Relaxed structures: I4/mmm Mn2Au(110) on R-3m RbSmSe2(10-14)

4 cells of Mn2Au(110) on 2 of RbSmSe2(10-14), with [001] along [1-210]; the film is strained by +1.5% and −0.2% in the plane and −0.7% along its normal. The learned potential PET-MAD placed the film on the substrate, for up to three pairs of terminations. DFT then relaxed up to 6 Å on each side of the interface, with the rest of the substrate held and the rest of the film rigid, and the same atoms of each slab alone.

The interface (20 Au, 40 Mn, 12 Rb, 24 Se and 12 Sm atoms), relaxed in r2SCAN+rVV10:
108
Lattice="8.578 0 0 0 9.3315 0 0 0 40.96" pbc="T T F"
Se 0.001 2.338 6.669
Se 4.29 2.338 6.669
Rb 2.149 8.867 6.694
Rb 6.438 8.867 6.694
Sm 2.143 4.131 7.137
Sm 6.432 4.131 7.137
Se 4.288 6.13 7.112
Se 8.577 6.13 7.112
Se 2.143 4.208 9.882
Se 6.433 4.208 9.882
Rb -0.001 1.467 9.956
Rb 4.288 1.467 9.956
Sm 4.287 6.205 9.981
Sm 8.576 6.205 9.981
Se 2.142 8.131 10.194
Se 6.431 8.131 10.194
Se 0 6.077 12.876
Se 4.289 6.077 12.876
Rb 2.144 3.417 13.081
Rb 6.434 3.417 13.081
Sm 2.144 8.083 13.081
Sm 6.434 8.083 13.081
Se 0 0.758 13.285
Se 4.289 0.758 13.285
Se 2.144 8.048 16.024
Se 6.434 8.048 16.024
Sm 0 0.723 16.229
Sm 4.289 0.723 16.229
Rb 0 5.389 16.229
Rb 4.289 5.389 16.229
Se 2.144 2.729 16.433
Se 6.434 2.729 16.433
Se 0 0.679 19.134
Se 4.289 0.708 19.159
Sm 2.126 2.701 19.374
Sm 6.452 2.701 19.374
Rb 2.177 7.348 19.408
Rb 6.4 7.348 19.408
Se 0 4.739 19.571
Se 4.289 4.654 19.629
Se 2.006 2.598 22.32
Se 6.57 2.598 22.32
Rb 0 9.257 22.338
Rb 4.286 9.278 22.388
Sm 8.577 4.721 22.519
Sm 4.289 4.384 22.568
Se 2.25 6.58 22.877
Se 6.326 6.58 22.876
Mn 1.494 3.087 25.225
Mn 7.081 3.087 25.224
Mn 2.81 5.509 25.342
Mn 5.765 5.509 25.342
Mn 1.468 7.76 25.337
Mn 7.107 7.76 25.337
Au 4.288 3.179 25.371
Mn 2.854 0.832 25.509
Mn 5.721 0.832 25.509
Au 8.576 0.765 25.5
Au 8.576 5.37 25.487
Au 4.288 7.848 25.524
Au 8.576 3.149 27.674
Mn 2.812 3.162 27.693
Mn 5.763 3.162 27.693
Mn 1.469 5.504 27.741
Au 4.287 5.49 27.695
Mn 7.106 5.504 27.741
Mn 2.815 7.826 27.736
Mn 5.76 7.826 27.736
Au 8.576 7.808 27.69
Mn 1.45 0.835 27.763
Mn 7.125 0.835 27.763
Au 4.287 0.865 27.792
Mn 2.84 0.841 30.051
Mn 5.735 0.841 30.051
Au 8.576 0.841 30.051
Mn 1.446 3.174 30.051
Au 4.287 3.174 30.051
Mn 7.129 3.174 30.051
Mn 2.84 5.507 30.051
Mn 5.735 5.507 30.051
Au 8.576 5.507 30.051
Mn 1.446 7.84 30.051
Au 4.287 7.84 30.051
Mn 7.129 7.84 30.051
Mn 1.446 0.841 32.372
Au 4.287 0.841 32.372
Mn 7.129 0.841 32.372
Mn 2.84 3.174 32.372
Mn 5.735 3.174 32.372
Au 8.576 3.174 32.372
Mn 1.446 5.507 32.372
Au 4.287 5.507 32.372
Mn 7.129 5.507 32.372
Mn 2.84 7.84 32.372
Mn 5.735 7.84 32.372
Au 8.576 7.84 32.372
Mn 2.84 0.841 34.694
Mn 5.735 0.841 34.694
Au 8.576 0.841 34.694
Mn 1.446 3.174 34.694
Au 4.287 3.174 34.694
Mn 7.129 3.174 34.694
Mn 2.84 5.507 34.694
Mn 5.735 5.507 34.694
Au 8.576 5.507 34.694
Mn 1.446 7.84 34.694
Au 4.287 7.84 34.694
Mn 7.129 7.84 34.694

The strained slab of I4/mmm Mn2Au(110) alone (20 Au and 40 Mn atoms), relaxed in r2SCAN+rVV10:
60
Lattice="8.578 0 0 0 9.3315 0 0 0 22.4" pbc="T T F"
Mn 2.841 0.84 6.552
Mn 5.731 0.84 6.552
Au 8.575 0.84 6.567
Mn 1.442 3.173 6.552
Au 4.286 3.173 6.567
Mn 7.13 3.173 6.552
Mn 2.841 5.506 6.552
Mn 5.731 5.506 6.552
Au 8.575 5.506 6.567
Mn 1.442 7.839 6.552
Au 4.286 7.839 6.567
Mn 7.13 7.839 6.552
Mn 1.45 0.84 8.869
Au 4.286 0.84 8.889
Mn 7.122 0.84 8.869
Mn 2.833 3.173 8.869
Mn 5.739 3.173 8.869
Au 8.575 3.173 8.889
Mn 1.45 5.506 8.869
Au 4.286 5.506 8.889
Mn 7.122 5.506 8.869
Mn 2.833 7.839 8.869
Mn 5.739 7.839 8.869
Au 8.575 7.839 8.889
Mn 2.839 0.84 11.2
Mn 5.733 0.84 11.2
Au 8.575 0.84 11.2
Mn 1.444 3.173 11.2
Au 4.286 3.173 11.2
Mn 7.128 3.173 11.2
Mn 2.839 5.506 11.2
Mn 5.733 5.506 11.2
Au 8.575 5.506 11.2
Mn 1.444 7.839 11.2
Au 4.286 7.839 11.2
Mn 7.128 7.839 11.2
Mn 1.444 0.84 13.522
Au 4.286 0.84 13.522
Mn 7.128 0.84 13.522
Mn 2.839 3.173 13.522
Mn 5.733 3.173 13.522
Au 8.575 3.173 13.522
Mn 1.444 5.506 13.522
Au 4.286 5.506 13.522
Mn 7.128 5.506 13.522
Mn 2.839 7.839 13.522
Mn 5.733 7.839 13.522
Au 8.575 7.839 13.522
Mn 2.839 0.84 15.843
Mn 5.733 0.84 15.843
Au 8.575 0.84 15.843
Mn 1.444 3.173 15.843
Au 4.286 3.173 15.843
Mn 7.128 3.173 15.843
Mn 2.839 5.506 15.843
Mn 5.733 5.506 15.843
Au 8.575 5.506 15.843
Mn 1.444 7.839 15.843
Au 4.286 7.839 15.843
Mn 7.128 7.839 15.843
